Relaxed structures: amorphous SiO2/HfO2 with an oxide layer of 75% B and 25% Sc

Each slab has the added oxide between SiO2 below and HfO2 above. Learned potentials melted, quenched and relaxed it. DFT then relaxed only its middle, for up to 12 steps.

A slab (B6Hf24O108Sc2Si24), relaxed in r2SCAN:
164
Lattice="10.5 0 0 0 10.5 0 0 0 29" pbc="T T F"
O 8.34 2.939 5.298
O 9.342 5.638 5.537
O 2.795 9.296 5.728
O 4.373 0.968 5.886
O 0.444 3.66 5.896
O 0.24 7.899 5.861
Si 9.357 4.074 5.984
O 2.63 5.498 6.002
O 7.881 7.636 6.258
O 5.598 9.187 6.308
O 5.832 3.13 6.426
Si 9.432 7.019 6.405
Si 4.148 9.952 6.433
O 2.979 3.093 6.503
Si 1.805 4.212 6.627
O 5.072 6.774 6.595
Si 1.552 8.604 6.601
Si 4.413 2.364 6.734
Si 7.42 2.819 6.706
Si 6.339 7.835 6.872
Si 3.541 6.37 7.05
O 8.438 3.956 7.382
O 2.469 7.542 7.465
O 0.802 9.751 7.464
O 7.462 1.465 7.639
O 9.897 6.681 7.945
O 3.784 10.035 8.026
O 1.189 4.68 8.084
O 4.423 2.023 8.322
O 3.766 5.393 8.325
O 6.7 7.83 8.45
Si 0.62 0.262 8.703
O 9.77 1.144 8.69
O 1.883 1.278 8.704
Si 3.447 0.871 8.887
Si 0.252 5.694 8.945
Si 8.202 1.289 9.094
O 6.208 5.174 9.247
Si 4.628 5.45 9.703
Si 6.591 6.743 9.669
O 9.67 4.866 9.818
O 7.891 2.619 9.941
O 7.754 0.051 10.045
O 1.122 6.568 10.005
O 0.589 9.866 10.023
O 5.061 6.949 10.286
O 3.672 0.548 10.444
O 7.887 6.662 10.657
O 3.951 4.579 10.877
Si 8.911 5.442 11.126
Si 7.379 2.884 11.45
O 5.784 2.962 11.513
Si 0.955 6.836 11.601
Si 0.434 9.862 11.615
Si 7.874 0.036 11.685
O 8.1 4.271 11.9
Si 3.168 0.84 11.957
O 0.589 8.334 12.012
Si 4.407 3.563 12.07
O 10.124 5.988 12.08
O 9.42 10.21 12.083
O 1.637 0.305 12.211
O 3.241 2.442 12.217
O 6.669 9.557 12.186
O 7.727 1.542 12.296
O 2.401 6.604 12.299
O 4.266 0.148 12.912
O 4.537 8.116 13.2
Si 5.391 9.528 13.242
O 4.66 4.202 13.542
Si 3.142 7.339 13.566
O 2.029 8.382 14.202
O 6.731 3.471 14.535
B 5.529 4.074 14.624
O 6.13 9.939 14.628
O 3.223 6.228 14.703
O 0.136 7.062 14.955
B 9.285 7.332 15.135
B 1.05 8.077 15.063
O 8.86 8.604 15.074
O 8.461 6.275 15.525
O 2.784 10.415 15.776
O 5.126 4.567 15.867
O 0.582 0.759 16.006
O 4.317 8.504 16.046
Hf 7.505 9.753 15.998
B 1.457 10.269 15.978
O 8.372 1.104 16.231
Sc 7.682 2.926 16.151
O 0.957 8.898 16.219
Sc 3.199 5.206 16.258
B 7.448 6.535 16.425
B 3.614 9.551 16.435
O 6.813 7.724 16.519
O 7.155 5.604 17.412
O 1.68 5.716 17.558
Hf 10.075 1.179 17.674
O 6.505 2.822 17.739
O 9.151 3.157 17.665
O 3.605 3.538 17.66
O 6.406 9.906 17.745
O 4.279 6.292 17.827
O 9.004 9.702 17.772
O 3.721 9.752 17.827
Hf 5.225 8.232 17.928
Hf 5.414 4.467 18.07
O 9.617 6.428 18.08
O 1.019 2.61 18.321
Hf 10.446 8.307 18.258
Hf 0.143 4.546 18.38
O 0.909 10.248 18.591
O 6.769 7.897 19.328
Hf 7.73 2.729 19.446
Hf 2.733 2.949 19.352
Hf 2.785 6.25 19.351
Hf 7.985 6.263 19.39
O 1.55 7.892 19.36
Hf 7.677 9.914 19.407
Hf 2.63 9.785 19.476
O 9.207 1.144 19.64
O 6.744 4.606 19.658
O 3.462 1.12 19.837
O 6.706 1.096 19.832
O 1.517 4.658 19.837
O 4.034 8.108 19.799
O 4.098 4.582 19.869
O 9.288 4.571 19.893
O 9.262 8.207 19.898
O 2.84 2.853 21.53
O 8.092 2.853 21.52
O 2.841 6.352 21.531
O 8.092 6.353 21.52
O 2.84 9.855 21.531
O 8.091 9.854 21.52
O 5.366 2.849 21.725
O 0.119 2.85 21.72
O 5.366 6.348 21.723
O 0.119 6.351 21.718
O 0.118 9.849 21.721
O 5.366 9.849 21.725
Hf 4.253 1.099 22.017
Hf 9.505 1.099 22.005
Hf 4.253 4.598 22.017
Hf 9.505 4.6 22.005
Hf 4.254 8.099 22.015
Hf 9.506 8.099 22.005
Hf 1.588 2.849 23.113
Hf 6.842 2.848 23.107
Hf 1.587 6.348 23.112
Hf 6.842 6.348 23.106
Hf 1.588 9.848 23.113
Hf 6.842 9.848 23.107
O 0.442 1.099 23.533
O 2.882 1.102 23.489
O 5.695 1.098 23.538
O 8.135 1.101 23.477
O 0.441 4.6 23.534
O 2.882 4.599 23.488
O 5.695 4.599 23.538
O 8.135 4.601 23.475
O 0.441 8.098 23.535
O 2.883 8.101 23.487
O 5.695 8.098 23.538
O 8.134 8.1 23.474

A slab (B6Hf24O108Sc2Si24), relaxed in r2SCAN:
164
Lattice="10.5 0 0 0 10.5 0 0 0 29" pbc="T T F"
O 6.88 1.986 5.476
O 9.453 3.037 5.466
O 0.9 5.006 5.569
O 8.8 5.603 5.69
O 7.811 8.13 5.711
O 8.746 0.333 5.849
O 3.539 5.602 5.867
O 6.226 5.941 5.969
O 4.389 0.881 6.128
Si 8.409 1.913 6.052
Si 9.922 4.499 6.086
O 1.839 7.519 6.08
O 4.967 3.49 6.175
Si 2.026 5.938 6.333
Si 7.684 6.596 6.312
Si 5.539 1.998 6.399
O 10.185 8.838 6.398
O 2.057 10.131 6.38
Si 4.941 5.082 6.486
Si 8.664 9.329 6.459
Si 1.22 8.806 6.823
Si 3.386 0.126 7.17
O 8.416 2.32 7.623
O 10.035 4.465 7.715
O 5.978 1.661 7.945
O 1.813 5.718 7.934
O 7.998 6.759 7.927
O 3.985 9.291 7.856
O 8.048 9.364 7.979
O 4.933 5.23 8.089
O 3.024 1.074 8.413
O 1.264 8.725 8.444
O 1.68 3.224 8.512
Si 0.859 4.606 8.629
O 5.887 7.891 8.638
Si 7.259 2.281 8.738
Si 7.469 8.053 8.779
Si 4.512 8.521 9.157
Si 2.776 2.363 9.307
O 6.709 3.693 9.352
Si 5.222 4.371 9.425
O 10.35 0.151 9.532
O 4.124 3.196 9.571
O 3.553 7.334 9.703
Si 0.705 9.279 9.837
O 7.904 1.421 9.938
O 0.532 4.912 10.186
O 7.673 8.088 10.358
O 10.192 8.17 10.433
O 4.853 9.483 10.441
Si 9.275 0.841 10.558
O 2.194 1.883 10.716
O 5.045 5.372 10.688
Si 3.889 6.463 11.043
O 1.787 9.502 11.023
O 10.07 2.001 11.349
Si 8.88 8.574 11.296
O 2.574 5.73 11.598
O 8.849 10.163 11.583
Si 1.124 5.042 11.704
Si 1.109 2.082 11.886
Si 4.798 9.102 12.023
O 4.418 7.519 12.152
O 1.278 3.595 12.429
O 0.133 5.906 12.628
Si 2.042 9.856 12.61
O 8.839 7.825 12.677
O 3.669 10.027 12.745
O 6.215 9.3 12.783
O 1.385 0.837 12.898
Si 9.498 6.625 13.487
O 1.567 8.775 13.684
O 8.221 5.711 13.848
O 8.958 3.493 13.946
O 6.63 4.014 13.899
B 7.938 4.399 13.883
B 6.468 9.645 14.081
O 7.34 1.738 14.167
B 6.304 2.711 14.156
B 8.684 2.188 14.28
O 5.037 2.389 14.425
O 7.7 9.438 14.695
O 9.619 1.391 14.776
O 10.007 7.278 14.886
O 5.551 10.284 14.877
O 2.2 2.439 15.058
O 2.02 5.85 15.132
Sc 1.542 7.703 15.37
Hf 3.894 1.251 15.566
Sc 0.662 1.468 15.981
Hf 2.203 4.196 16.126
O 2.308 10.46 16.058
Hf 8.853 8.421 16.197
Hf 7.09 0.43 16.257
O 7.347 2.425 16.575
O 0.552 3.485 16.948
O 9.024 10.281 16.862
O 6.928 8.695 17.012
O 5.172 0.677 17.072
O 3.531 2.747 17.064
O 0.393 8.365 17.106
O 2.933 7.809 17.348
O 2.9 5.364 17.717
B 3.511 6.6 17.682
O 8.771 7.002 17.701
O 0.577 0.668 17.943
O 4.885 6.595 18.042
Hf 2.025 9.788 17.959
O 5.377 4.194 18.283
O 8.582 4.44 18.311
Hf 7.292 2.983 18.388
O 7.321 0.652 18.454
B 5.523 5.48 18.606
Hf 7.082 7.722 18.707
O 3.329 0.64 18.845
Hf 10.353 3.826 18.898
Hf 9.336 0.247 18.957
Hf 5.336 0.287 19.047
Hf 3.578 2.875 18.989
Hf 10.287 7.481 18.994
O 9.108 2.204 19.279
O 1.646 2.741 19.416
O 8.7 8.829 19.406
O 0.542 5.683 19.472
O 6.489 5.872 19.501
O 5.624 2.178 19.605
O 5.934 9.032 19.642
O 0.935 9.079 19.559
O 4.805 0.402 21.231
O 10.054 0.4 21.227
O 4.804 3.9 21.232
O 10.053 3.895 21.223
O 4.804 7.4 21.23
O 10.052 7.398 21.223
O 2.084 0.399 21.422
O 7.334 0.404 21.425
O 2.084 3.901 21.419
O 7.332 3.902 21.425
O 2.083 7.399 21.423
O 7.333 7.403 21.43
Hf 0.969 2.149 21.704
Hf 6.218 2.153 21.714
Hf 0.971 5.648 21.705
Hf 6.221 5.652 21.715
Hf 0.971 9.149 21.707
Hf 6.222 9.154 21.713
Hf 3.556 0.399 22.814
Hf 8.808 0.402 22.814
Hf 3.554 3.899 22.814
Hf 8.809 3.899 22.812
Hf 3.557 7.399 22.815
Hf 8.811 7.4 22.815
O 4.854 2.15 23.191
O 2.412 2.152 23.23
O 7.663 2.153 23.239
O 10.106 2.15 23.183
O 2.412 5.649 23.236
O 10.107 5.648 23.18
O 4.855 5.651 23.19
O 7.665 5.651 23.241
O 4.855 9.149 23.187
O 10.107 9.145 23.183
O 2.412 9.15 23.237
O 7.665 9.156 23.241

A slab (B6Hf24O108Sc2Si24), relaxed in r2SCAN:
164
Lattice="10.5 0 0 0 10.5 0 0 0 29" pbc="T T F"
O 8.882 0.385 5.17
O 0.942 1.291 5.263
O 3.593 0.827 5.397
O 0.524 9.231 5.392
O 6.196 0.616 5.482
O 0.556 6.672 5.624
Si 10.387 0.167 5.749
O 2.601 3.229 5.905
Si 7.65 1.052 6.015
Si 2.325 1.642 6.006
O 7.774 2.646 5.963
O 9.667 4.363 6.121
O 2.803 8.039 6.128
Si 1.197 8.036 6.245
O 5.389 7.23 6.312
Si 4.857 0.524 6.38
O 7.023 5.058 6.385
Si 8.195 3.984 6.742
O 4.294 5.002 6.716
Si 0.125 5.529 6.69
Si 5.708 5.776 6.973
Si 4.173 8.086 6.989
Si 2.924 4.26 7.12
O 4.696 9.592 7.081
O 10.269 0.291 7.36
O 1.544 5.079 7.35
O 7.701 0.554 7.567
O 2.305 1.253 7.609
O 4.858 1.587 7.638
O 9.619 6.216 7.784
O 0.794 8.129 7.842
O 8.339 3.732 8.338
O 8.791 8.791 8.264
Si 8.999 10.402 8.27
Si 3.509 1.893 8.515
O 3.242 3.494 8.525
O 3.883 7.493 8.483
Si 9.894 7.629 8.52
O 5.988 5.991 8.561
Si 5.056 6.964 9.465
O 9.181 0.541 9.743
O 5.92 8.231 9.912
Si 8.302 3.798 9.955
O 3.714 1.403 10.054
O 9.847 7.283 10.087
O 7.428 2.468 10.374
O 7.889 5.331 10.404
O 4.417 6.217 10.727
Si 8.058 1.019 10.817
O 9.676 3.596 10.853
O 6.993 10.303 10.921
O 4.696 3.616 11.122
Si 8.767 6.565 11.071
Si 6.575 8.776 11.276
Si 4.028 2.172 11.453
O 7.787 7.729 11.632
Si 4.484 5.062 11.829
O 2.635 2.433 12.249
O 9.71 5.856 12.19
O 8.659 1.176 12.315
Si 9.741 4.223 12.374
O 5.455 8.805 12.415
O 4.971 1.413 12.54
O 3.035 4.999 12.591
O 5.7 5.363 12.86
O 0.638 3.76 13.118
Si 2.271 3.71 13.172
B 7.949 0.632 13.352
O 8.597 3.811 13.404
B 4.551 8.622 13.409
O 8.115 9.793 13.581
O 4.254 7.335 13.824
O 3.793 9.614 13.932
Si 5.517 1.844 14.017
O 7.051 1.338 14.103
B 5.898 4.751 14.064
O 5.498 3.446 14.197
O 0.394 8.3 14.51
B 10.088 7.324 14.626
B 7.628 9.232 14.739
O 2.49 3.394 14.758
O 9.284 6.416 14.88
B 3.778 6.914 15.004
O 1.671 0.522 15.104
O 6.497 5.384 15.127
O 6.317 9.035 15.052
Sc 8.562 4.548 15.223
O 4.712 1.316 15.341
O 3.563 5.639 15.308
Hf 0.685 2.427 15.384
O 9.737 1.076 15.55
Hf 3.37 10.21 15.716
O 8.515 8.997 15.752
O 10.263 4.006 15.938
Hf 10.49 9.832 15.882
O 3.541 7.901 16.069
Hf 3.093 4.24 16.78
O 7.662 3.981 17.005
Hf 6.573 9.233 17.043
O 1.685 9.456 17.029
O 7.362 0.566 17.148
O 1.8 2.564 17.09
O 4.92 3.583 17.155
Hf 6.222 5.396 17.244
O 1.852 6.071 17.31
O 4.854 10.242 17.32
Sc 5.731 1.708 17.425
O 7.144 7.266 17.42
Si 3.147 7.081 17.479
O 4.358 6.045 17.691
O 9.709 9.4 17.905
O 9.656 2.25 18.195
O 9.473 5.802 18.357
Hf 8.651 0.627 18.806
Hf 8.647 3.939 18.793
Hf 8.782 7.652 18.772
O 2.635 4.124 18.924
O 2.925 7.873 18.858
Hf 1.172 2.255 19.037
Hf 1.268 9.445 19
O 2.619 0.612 19.061
O 7.108 2.193 19.108
O 7.327 9.277 19.124
O 6.904 5.304 19.16
Hf 0.959 5.709 19.161
O 0.262 7.648 19.463
O 0.137 0.515 19.607
O 0.136 3.974 19.632
O 4.651 2.29 20.235
O 4.693 9.306 20.333
O 4.593 5.818 20.427
O 8.123 7.423 20.705
Hf 3.663 0.547 20.833
O 8.099 0.538 20.791
O 8.128 3.94 20.798
Hf 3.677 4.036 20.824
O 2.182 2.351 20.895
O 2.126 5.885 20.851
Hf 3.719 7.58 20.91
O 2.21 9.257 20.901
Hf 6.59 2.285 21.153
Hf 6.59 5.788 21.152
Hf 6.59 9.286 21.155
O 5.7 0.535 21.778
O 10.175 2.276 21.809
O 5.702 4.036 21.77
O 10.174 5.781 21.811
O 5.699 7.535 21.779
O 10.174 9.28 21.82
Hf 9.112 0.533 22.525
Hf 9.114 4.034 22.512
Hf 9.112 7.534 22.521
O 2.752 0.532 22.698
Hf 1.426 2.281 22.745
O 2.754 4.035 22.697
Hf 1.427 5.782 22.747
O 2.756 7.534 22.709
Hf 1.427 9.279 22.751
O 7.898 2.283 22.872
O 7.896 5.778 22.867
O 7.895 9.28 22.878
O 0.387 0.534 23.594
O 0.387 4.029 23.585
O 0.386 7.528 23.592

A slab (B6Hf24O108Sc2Si24), relaxed in r2SCAN:
164
Lattice="10.5 0 0 0 10.5 0 0 0 29" pbc="T T F"
O 8.595 2.858 5.366
O 0.786 3.398 5.542
O 10.207 0.818 5.63
O 5.875 2.416 5.687
O 2.65 5.409 5.704
O 3.262 2.797 5.841
O 3.583 8.041 5.914
O 1.741 9.798 5.906
Si 10.053 2.413 5.968
O 4.184 0.282 6.126
Si 2.167 3.931 6.245
Si 7.246 3.088 6.267
O 9.866 8.601 6.324
Si 4.482 1.883 6.371
Si 0.245 10.005 6.44
O 7.181 4.684 6.55
O 5.073 6.066 6.478
Si 3.532 6.531 6.518
O 7.477 7.368 6.516
Si 3.209 9.513 6.502
Si 6.567 6.095 7.053
Si 8.673 8.107 7.348
O 10.048 2.59 7.578
O 7.49 2.323 7.676
O 2.063 4.099 7.88
O 4.572 2.184 7.96
O 2.935 6.519 8.039
O 0.291 10.341 8.03
O 3.147 9.309 8.104
O 8.343 9.506 8.143
Si 8.811 2.454 8.598
O 8.938 7.068 8.617
O 6.499 6.269 8.674
Si 2.335 5.307 8.95
Si 9.527 10.202 9.04
O 8.558 4.141 9.091
Si 8.049 5.741 9.22
O 5.371 10.466 9.19
Si 4.713 1.478 9.395
Si 3.868 9.82 9.484
O 9.015 1.187 9.562
O 0.944 5.533 9.781
O 3.271 0.811 9.886
O 3.475 5.007 10.064
O 10.071 9.35 10.262
O 5.39 2.441 10.491
O 3.953 8.798 10.742
O 7.955 5.976 10.781
Si 0.623 5.636 11.386
Si 3.403 5.177 11.682
O 0.392 7.219 11.651
Si 10.011 8.573 11.659
O 6.064 7.444 11.764
O 9.897 4.814 12.047
Si 7.565 6.947 11.982
Si 4.575 7.989 12
O 8.465 8.274 11.979
Si 5.269 2.767 12.086
O 1.88 4.965 12.147
O 3.693 6.674 12.205
O 4.381 4.103 12.329
O 6.738 3.17 12.671
O 0.034 9.558 12.795
O 4.723 1.546 12.94
O 7.897 6.048 13.299
O 2.47 10.242 13.382
Si 9.252 5.124 13.508
O 4.703 8.78 13.46
Si 1.141 9.611 13.953
Si 7.162 3.346 14.213
O 8.728 3.758 14.215
Sc 3.936 0.503 14.328
O 10.288 5.79 14.506
B 5.46 8.175 14.487
O 6.784 8.449 14.534
O 1.472 8.148 14.646
O 7.34 1.91 14.957
O 9.096 8.356 14.988
B 7.942 8.993 15.003
O 0.524 0.069 15.144
O 6.24 4.327 15.099
B 6.876 0.688 15.347
O 4.91 7.254 15.332
O 7.96 10.318 15.436
O 5.616 0.339 15.609
O 0.605 2.852 15.639
O 2.715 1.639 15.665
Hf 0.037 7.278 15.744
Sc 9.662 1.511 15.845
B 1.825 2.615 16.168
Hf 6.09 5.775 16.394
O 3.573 9.508 16.399
O 7.936 6.473 16.682
Hf 1.831 0.092 16.835
Hf 3.082 7.484 16.796
O 1.444 6.097 16.888
O 1.227 8.701 17.105
O 4.232 5.82 17.273
O 2.108 3.089 17.436
O 0.153 0.885 17.547
O 8.379 1.749 17.472
O 6.026 8.616 17.611
O 9.743 7.57 17.711
B 8.582 6.886 17.812
Hf 5.006 10.365 17.774
O 6.052 1.541 17.925
B 7.256 2.013 18.233
O 9.392 4.53 18.212
O 6.376 4.705 18.158
Hf 0.881 4.71 18.32
O 3.105 0.707 18.395
O 2.864 7.768 18.711
O 8.021 6.737 19.071
Hf 0.917 8.131 19.08
Hf 9.445 0.985 19.189
Hf 4.501 5.043 19.157
O 8.162 9.989 19.203
O 2.581 4.478 19.31
O 7.673 2.623 19.439
Hf 6.841 8.506 19.399
Hf 2.757 2.362 19.482
Hf 7.972 4.65 19.461
O 0.566 2.802 19.685
O 4.65 3.067 19.687
O 0.482 6.309 19.707
O 5.414 9.908 19.731
O 0.334 9.979 19.747
O 5.508 6.619 19.831
O 3.991 1.266 21.381
O 9.242 1.272 21.375
O 3.988 4.77 21.378
O 9.236 4.772 21.376
O 3.99 8.27 21.381
O 9.239 8.264 21.378
O 1.267 1.265 21.576
O 6.519 1.266 21.567
O 1.265 4.766 21.581
O 6.515 4.766 21.568
O 1.267 8.26 21.579
O 6.517 8.267 21.569
Hf 0.153 3.016 21.862
Hf 5.401 3.016 21.859
Hf 0.151 6.513 21.868
Hf 5.401 6.516 21.858
Hf 0.154 10.014 21.861
Hf 5.401 10.017 21.862
Hf 2.738 1.264 22.966
Hf 7.988 1.266 22.958
Hf 2.739 4.764 22.967
Hf 7.985 4.766 22.959
Hf 2.739 8.263 22.968
Hf 7.986 8.265 22.96
O 4.031 3.015 23.332
O 9.279 3.018 23.331
O 4.035 6.516 23.335
O 9.28 6.515 23.339
O 4.032 10.018 23.338
O 9.28 10.019 23.328
O 1.59 3.014 23.392
O 6.838 3.016 23.385
O 1.592 6.513 23.399
O 6.839 6.516 23.384
O 1.59 10.012 23.391
O 6.84 10.017 23.386

A slab (B6Hf24O108Sc2Si24), relaxed in r2SCAN:
164
Lattice="10.5 0 0 0 10.5 0 0 0 28" pbc="T T F"
O 2.804 2.815 5.038
O 8.186 3.61 5.019
O 4.209 0.537 5.249
O 5.684 2.677 5.185
O 9.304 6.249 5.276
O 7.726 0.898 5.403
O 0.268 4.088 5.359
O 0.856 7.983 5.461
Si 4.201 2.12 5.611
Si 7.235 2.443 5.694
Si 9.264 4.665 5.692
O 8.827 8.846 5.702
O 6.186 9.282 5.682
O 3.549 8.567 5.769
Si 1.425 3.113 5.93
Si 9.853 7.605 6.012
Si 4.667 9.713 6.07
Si 7.643 9.903 6.095
O 0.707 1.694 6.324
Si 2.077 8.446 6.444
O 1.689 9.894 7.049
O 4.124 2.274 7.217
O 8.797 4.752 7.247
O 7.365 2.613 7.316
O 1.978 3.761 7.315
Si 0.971 0.713 7.606
O 10.065 7.369 7.638
O 2.145 7.383 7.677
O 4.688 10.034 7.658
O 7.71 10.076 7.705
Si 2.926 2.761 8.184
Si 7.881 3.848 8.234
O 10.11 0.345 8.369
O 6.444 4.602 8.548
O 1.993 1.491 8.614
Si 0.854 7.152 8.641
O 0.751 5.563 9.015
Si 8.693 10.228 8.984
O 3.863 3.566 9.299
Si 4.579 9.974 9.28
O 8.939 3.766 9.456
Si 5.384 4.08 9.682
O 8.648 8.765 9.77
O 3.052 10.194 9.764
O 5.487 0.639 9.924
Si 10.163 4.774 9.946
O 8.081 0.857 9.982
O 0.844 8.05 9.951
O 5.024 8.686 10.196
O 6.327 2.951 10.369
O 9.345 6.089 10.504
Si 6.698 1.412 10.642
O 0.571 3.674 10.709
O 5.237 5.336 10.705
Si 8.693 7.526 10.867
Si 2.54 0.152 11.246
O 2.414 1.755 11.402
O 7.22 7.092 11.363
Si 0.773 8.405 11.537
O 1.102 9.984 11.563
Si 5.938 6.236 11.831
Si 4.852 8.867 11.822
Si 1.469 3.016 11.891
O 9.683 8.178 12.043
O 6.823 1.356 12.248
O 3.64 9.884 12.193
O 2.437 4.284 12.329
O 4.859 7.329 12.398
O 1.691 7.481 12.42
O 6.139 9.469 12.527
O 4.623 3.588 12.906
O 0.637 2.573 13.145
B 3.556 4.415 13.08
O 0.008 5.221 13.148
O 6.212 5.324 13.182
Si 6.717 0.208 13.37
B 5.684 4.09 13.631
Hf 1.478 6.13 13.897
O 8.116 10.147 13.938
O 3.541 5.446 13.988
B 9.287 0.622 14.22
O 8.895 1.894 14.333
Hf 9.954 3.663 14.396
O 10.374 10.326 14.355
O 7.904 7.201 14.479
Sc 9.354 8.569 14.47
O 5.793 0.636 14.625
O 8.428 4.843 14.711
O 6.012 3.571 14.804
O 3.569 8.159 14.753
Sc 5.057 6.783 14.913
B 7.768 5.961 15.014
O 0.569 7.497 15.147
O 1.019 4.574 15.447
B 3.397 8.71 15.935
O 6.735 5.832 15.978
O 5.552 8.176 16.325
Hf 5.366 0.822 16.48
O 3.672 10.005 16.475
O 4.31 5.577 16.613
O 9.326 8.989 16.636
O 4.263 2.538 16.716
O 9.481 3.128 16.699
Hf 5.779 4.12 16.689
O 2.715 7.952 16.944
O 9.58 6.135 17.048
Hf 0.451 7.783 17.146
O 6.736 2.143 17.242
Hf 0.387 4.439 17.318
B 6.337 8.549 17.296
O 6.617 9.931 17.524
O 1.49 2.96 18.053
O 1.481 6.073 18.054
Hf 3.424 6.214 18.246
O 7.081 7.796 18.192
O 1.106 9.439 18.208
Hf 8.376 2.708 18.282
O 7.075 4.456 18.26
Hf 2.995 9.521 18.448
Hf 8.549 9.53 18.353
Hf 3.282 2.651 18.473
Hf 8.224 6.104 18.453
O 4.046 0.788 18.826
O 9.148 0.886 18.842
O 4.215 4.374 18.908
O 9.529 4.385 19
O 9.563 7.835 18.983
O 4.182 7.932 18.994
O 3.026 2.609 20.592
O 8.277 2.617 20.596
O 3.031 6.115 20.591
O 8.279 6.114 20.597
O 3.029 9.62 20.596
O 8.28 9.614 20.596
O 0.304 2.615 20.792
O 5.555 2.612 20.789
O 0.307 6.113 20.786
O 5.557 6.115 20.793
O 0.306 9.614 20.794
O 5.559 9.615 20.787
Hf 4.44 0.863 21.08
Hf 9.692 0.863 21.08
Hf 4.444 4.363 21.075
Hf 9.691 4.364 21.08
Hf 4.445 7.865 21.077
Hf 9.693 7.863 21.08
Hf 1.778 2.612 22.179
Hf 7.025 2.613 22.18
Hf 1.779 6.112 22.175
Hf 7.029 6.113 22.183
Hf 1.779 9.613 22.181
Hf 7.028 9.614 22.179
O 3.073 4.363 22.546
O 3.073 7.865 22.547
O 0.63 0.864 22.607
O 3.071 0.865 22.555
O 5.879 0.863 22.606
O 8.32 0.866 22.551
O 0.632 4.366 22.605
O 5.88 4.363 22.604
O 8.322 4.365 22.555
O 0.632 7.861 22.606
O 5.881 7.867 22.608
O 8.323 7.863 22.553

A slab (B6Hf24O108Sc2Si24), relaxed in r2SCAN:
164
Lattice="10.5 0 0 0 10.5 0 0 0 29" pbc="T T F"
O 7.322 1.73 5.443
O 6.641 9.567 5.522
O 9.236 10.458 5.551
O 7.495 7.1 5.708
O 0.609 8.67 5.667
O 7.77 4.581 5.76
O 1.306 0.767 5.911
Si 7.697 0.242 5.995
O 10.034 6.24 5.974
O 4.83 7.526 6.11
O 2.22 6.694 6.168
Si 0.179 10.134 6.206
Si 7.357 3.101 6.349
Si 6.352 8.117 6.254
O 3.028 2.708 6.381
Si 8.454 5.959 6.351
O 4.219 4.967 6.471
Si 0.727 7.261 6.468
Si 3.73 6.478 6.735
O 5.844 3.1 6.966
Si 1.938 1.7 7.083
Si 4.263 3.494 7.137
O 8.655 2.882 7.278
O 7.672 0.173 7.629
O 6.643 8.289 7.837
O 0.143 10.117 7.836
O 0.671 2.4 7.884
O 8.443 6.073 7.984
O 0.541 7.594 8.069
O 2.887 0.908 8.169
O 3.634 6.554 8.332
Si 9.725 2.888 8.465
Si 7.491 9.409 8.638
O 3.903 3.24 8.73
Si 0.024 8.908 8.917
O 10.012 4.357 9.1
O 8.909 8.878 9.226
Si 3.458 1.792 9.43
Si 9.063 5.646 9.418
O 9.14 1.867 9.579
O 6.492 9.789 9.817
Si 3.498 6.659 9.95
O 0.937 9.473 10.109
O 4.813 1.269 10.205
O 7.781 5.359 10.343
O 2.024 6.14 10.326
O 9.998 6.668 10.309
O 2.128 1.632 10.404
O 3.714 8.218 10.464
O 4.525 5.71 10.765
Si 5.995 0.367 10.873
Si 1.302 0.316 10.986
Si 8.966 1.623 11.165
Si 0.75 6.259 11.294
O 7.426 0.982 11.434
O 10.339 0.782 11.594
Si 3.7 9.117 11.816
O 8.948 3.019 11.925
B 4.801 4.976 11.899
Si 7.314 5.752 11.857
O 2.479 10.18 11.934
O 0.406 4.851 12.003
O 6.81 7.264 12.027
O 5.204 9.881 12
O 6.1 4.731 12.221
O 1.056 7.433 12.379
O 3.852 4.476 12.743
Si 9.625 4.216 12.794
O 8.52 5.403 12.888
O 3.518 8.158 13.112
Sc 6.732 8.684 13.309
O 4.517 1.941 13.45
Si 2.03 7.701 13.662
O 8.564 8.508 13.88
Si 3.91 3.393 13.979
O 10.026 3.601 14.189
O 6.842 0.172 14.381
O 2.429 3.358 14.585
O 2.09 6.4 14.606
O 1.398 8.79 14.722
O 5.844 7.852 14.969
B 9.024 8.864 15.064
Hf 5.429 1.523 15.162
B 7.84 0.503 15.282
O 4.975 3.461 15.279
O 8.915 10.187 15.546
O 3.707 0.472 15.617
Hf 0.804 3.484 15.669
O 0.547 1.57 15.957
O 9.552 8.025 16.02
O 7.645 1.6 16.067
B 5.614 7.393 16.106
Sc 1.497 10.366 16.138
O 10.375 5.348 16.23
Hf 0.99 7.042 16.173
B 3.959 0.334 16.974
O 5.287 0.472 17.32
O 5.413 6.985 17.277
O 1.299 8.651 17.421
O 2.038 3.947 17.496
O 2.522 6.352 17.495
O 2.881 0.144 17.729
O 9.937 3.329 17.663
Hf 9.094 1.496 17.817
O 0.051 0.083 17.87
Hf 9.216 5.3 18.018
Hf 9.531 8.72 18.046
B 2.379 5.129 18.087
O 0.009 6.848 18.165
O 8.018 10.1 18.339
O 7.267 4.826 18.387
O 8.092 7.249 18.531
O 7.447 2.001 18.916
Hf 6.254 0.16 19.163
Hf 6.268 6.876 19.171
Hf 0.991 3.299 19.31
Hf 6.135 3.471 19.371
Hf 1.637 7.301 19.351
Hf 1.556 10.479 19.364
O 2.233 5.188 19.463
O 2.217 1.821 19.583
O 5.603 8.751 19.562
O 5.066 1.777 19.74
O 10.114 1.762 19.726
O 5.123 5.241 19.75
O 10.043 4.917 19.76
O 0.01 8.783 19.806
O 2.684 8.847 19.792
O 0.993 3.487 21.391
O 6.241 3.492 21.384
O 0.994 6.992 21.39
O 6.242 6.988 21.382
O 0.994 10.489 21.394
O 6.243 10.489 21.384
O 3.712 3.49 21.576
O 8.966 3.491 21.584
O 3.716 6.99 21.584
O 8.965 6.993 21.578
O 3.715 10.492 21.577
O 8.968 10.49 21.584
Hf 4.832 1.742 21.863
Hf 10.083 1.741 21.876
Hf 4.829 5.239 21.866
Hf 10.079 5.243 21.869
Hf 4.832 8.742 21.863
Hf 10.084 8.74 21.875
Hf 2.245 3.488 22.974
Hf 7.493 3.49 22.97
Hf 2.245 6.99 22.974
Hf 7.492 6.989 22.969
Hf 2.25 10.489 22.975
Hf 7.495 10.488 22.97
O 6.199 1.742 23.337
O 0.948 5.244 23.342
O 6.195 5.24 23.341
O 0.954 8.739 23.349
O 6.2 8.741 23.338
O 0.951 1.741 23.352
O 3.395 1.74 23.393
O 8.64 1.74 23.397
O 3.39 5.236 23.394
O 8.638 5.242 23.393
O 3.396 8.743 23.393
O 8.642 8.738 23.397
